Relaxed crystal structures

Ca3V2O8 (C2/c), relaxed in r2SCAN:
{"group": "C2/c", "cell": {"a": 9.692, "b": 5.403, "c": 12.967, "beta": 104.64}, "sites": [["Ca", "4e", 0, 0.1986, 0.25], ["Ca", "8f", 0.0999, 0.2519, 0.548], ["V", "8f", 0.2023, 0.2476, 0.8585], ["O", "8f", 0.1172, 0.32, 0.1036], ["O", "8f", 0.1117, -0.0407, 0.4171], ["O", "8f", 0.1427, 0.1823, 0.728], ["O", "8f", 0.1631, 0.4556, 0.3898]]}
